Relaxed structures: Fm-3m ThN(100) on Fm-3m MgS(100)

5 cells of ThN(100) on 5 of MgS(100), with [03-1] along [01-3]; the film is strained by +0.4% and +0.4% in the plane and +0.0% along its normal. The learned potential PET-MAD placed the film on the substrate, for up to three pairs of terminations. DFT then relaxed up to 6 Å on each side of the interface, with the rest of the substrate held and the rest of the film rigid, and the same atoms of each slab alone.

The interface (35 Mg, 25 N, 35 S and 25 Th atoms), relaxed in r2SCAN+rVV10:
120
Lattice="3.6629 7.3259 0 -7.3259 3.6629 0 0 0 43.2" pbc="T T F"
S -1.833 1.828 7.203
S -5.496 5.491 7.203
S -1.833 5.491 7.203
S 1.83 5.491 7.203
S -1.833 9.153 7.203
Mg -3.666 3.662 7.386
Mg -0.003 3.662 7.386
Mg -3.666 7.325 7.386
Mg -0.003 7.325 7.386
Mg 3.66 7.325 7.386
Mg -1.832 1.831 9.814
Mg -5.495 5.494 9.814
Mg -1.832 5.494 9.814
Mg 1.831 5.494 9.814
Mg -1.832 9.156 9.814
S -3.664 3.66 9.894
S -0.001 3.66 9.894
S -3.664 7.323 9.894
S -0.001 7.323 9.894
S -3.664 10.986 9.894
Mg 0 0 12.458
S -1.832 1.831 12.458
Mg -3.663 3.663 12.458
Mg 0 3.663 12.458
S -5.494 5.494 12.458
S -1.832 5.494 12.458
S 1.831 5.494 12.458
Mg -3.663 7.326 12.458
Mg 0 7.326 12.458
S -1.832 9.157 12.458
S 0 0 15.048
Mg -1.832 1.831 15.048
S -3.663 3.663 15.048
S 0 3.663 15.048
Mg -5.494 5.494 15.048
Mg -1.832 5.494 15.048
Mg 1.831 5.494 15.048
S -3.663 7.326 15.048
S 0 7.326 15.048
Mg -1.832 9.157 15.048
Mg 0 0 17.638
S -1.832 1.831 17.638
Mg -3.663 3.663 17.638
Mg 0 3.663 17.638
S -5.494 5.494 17.638
S -1.832 5.494 17.638
S 1.831 5.494 17.638
Mg -3.663 7.326 17.638
Mg 0 7.326 17.638
S -1.832 9.157 17.638
S -0.005 3.647 20.211
S -7.309 3.661 20.214
S -3.658 3.68 20.223
Mg -5.494 5.5 20.199
S -3.678 7.331 20.226
S 0 7.333 20.211
Mg -1.876 1.795 20.285
Mg -1.78 5.537 20.288
Mg 1.79 5.544 20.292
Mg -1.796 9.111 20.28
Mg -0.03 3.62 22.679
Mg -3.64 3.73 22.689
Mg -3.715 7.348 22.705
Mg -3.609 10.955 22.677
S -5.509 5.503 22.851
S -1.768 5.488 22.933
S 1.823 5.548 22.934
S -1.84 9.126 22.938
S -1.858 1.836 22.95
Mg 0.003 7.375 23.356
N 0.002 7.434 25.563
Th -5.443 5.631 25.842
Th -3.227 2.652 25.929
Th -0.362 4.94 25.909
Th 2.534 7.098 25.924
Th -2.498 7.891 25.908
N -0.637 2.339 26.049
N -5.822 3.134 26.057
N 2.223 4.523 26.084
N -2.92 5.262 26.084
N -5.462 5.638 28.338
N -3.265 2.77 28.4
N -0.339 4.875 28.373
N 2.645 7.103 28.389
Th 0.034 7.477 28.422
N -2.575 7.845 28.381
Th -0.695 2.346 28.488
Th -5.822 3.083 28.488
Th 2.224 4.54 28.494
Th -2.9 5.29 28.494
N -0.699 2.351 31.025
Th -3.263 2.718 31.025
N -5.827 3.084 31.025
N 2.232 4.549 31.025
Th -0.332 4.915 31.025
N -2.896 5.282 31.025
Th -5.46 5.648 31.025
Th 2.598 7.113 31.025
N 0.034 7.479 31.025
Th -2.53 7.846 31.025
Th -0.695 2.346 33.523
Th -5.823 3.079 33.523
Th 2.235 4.544 33.523
Th -2.893 5.277 33.523
Th 0.038 7.474 33.523
N -3.261 2.717 33.664
N -0.33 4.915 33.664
N -5.458 5.647 33.664
N 2.6 7.112 33.664
N -2.528 7.845 33.664
N -0.696 2.354 35.967
Th -3.257 2.71 36.035
N -5.824 3.087 35.967
N 2.235 4.552 35.967
Th -0.327 4.908 36.035
N -2.893 5.285 35.967
Th -5.455 5.641 36.035
Th 2.604 7.106 36.035
N 0.037 7.482 35.967
Th -2.525 7.838 36.035

The strained slab of Fm-3m ThN(100) alone (25 N and 25 Th atoms), relaxed in r2SCAN+rVV10:
50
Lattice="3.6629 7.3259 0 -7.3259 3.6629 0 0 0 23.04" pbc="T T F"
N -0.723 2.414 6.394
N -5.851 3.147 6.394
N 2.207 4.612 6.394
N -2.921 5.345 6.394
N 0.009 7.542 6.393
Th -3.287 2.783 6.451
Th -0.356 4.981 6.451
Th -5.485 5.714 6.451
Th 2.574 7.179 6.451
Th -2.554 7.912 6.451
N -3.287 2.783 8.902
N -0.356 4.98 8.901
N -5.485 5.713 8.901
N 2.574 7.178 8.902
N -2.554 7.911 8.901
Th -0.723 2.416 8.976
Th -5.851 3.149 8.976
Th 2.208 4.614 8.976
Th -2.92 5.346 8.976
Th 0.01 7.544 8.976
N -0.722 2.416 11.52
Th -3.286 2.782 11.52
N -5.851 3.148 11.52
N 2.208 4.613 11.52
Th -0.356 4.979 11.52
N -2.92 5.346 11.52
Th -5.484 5.712 11.52
Th 2.574 7.177 11.52
N 0.01 7.544 11.52
Th -2.554 7.91 11.52
Th -0.719 2.41 14.018
Th -5.847 3.143 14.018
Th 2.212 4.608 14.018
Th -2.917 5.341 14.018
Th 0.014 7.539 14.018
N -3.284 2.781 14.158
N -0.354 4.979 14.158
N -5.482 5.711 14.158
N 2.576 7.177 14.158
N -2.552 7.909 14.158
N -0.719 2.418 16.462
Th -3.281 2.775 16.529
N -5.848 3.151 16.462
N 2.211 4.616 16.462
Th -0.35 4.972 16.529
N -2.917 5.349 16.462
Th -5.479 5.705 16.529
Th 2.58 7.17 16.529
N 0.013 7.547 16.462
Th -2.548 7.903 16.529
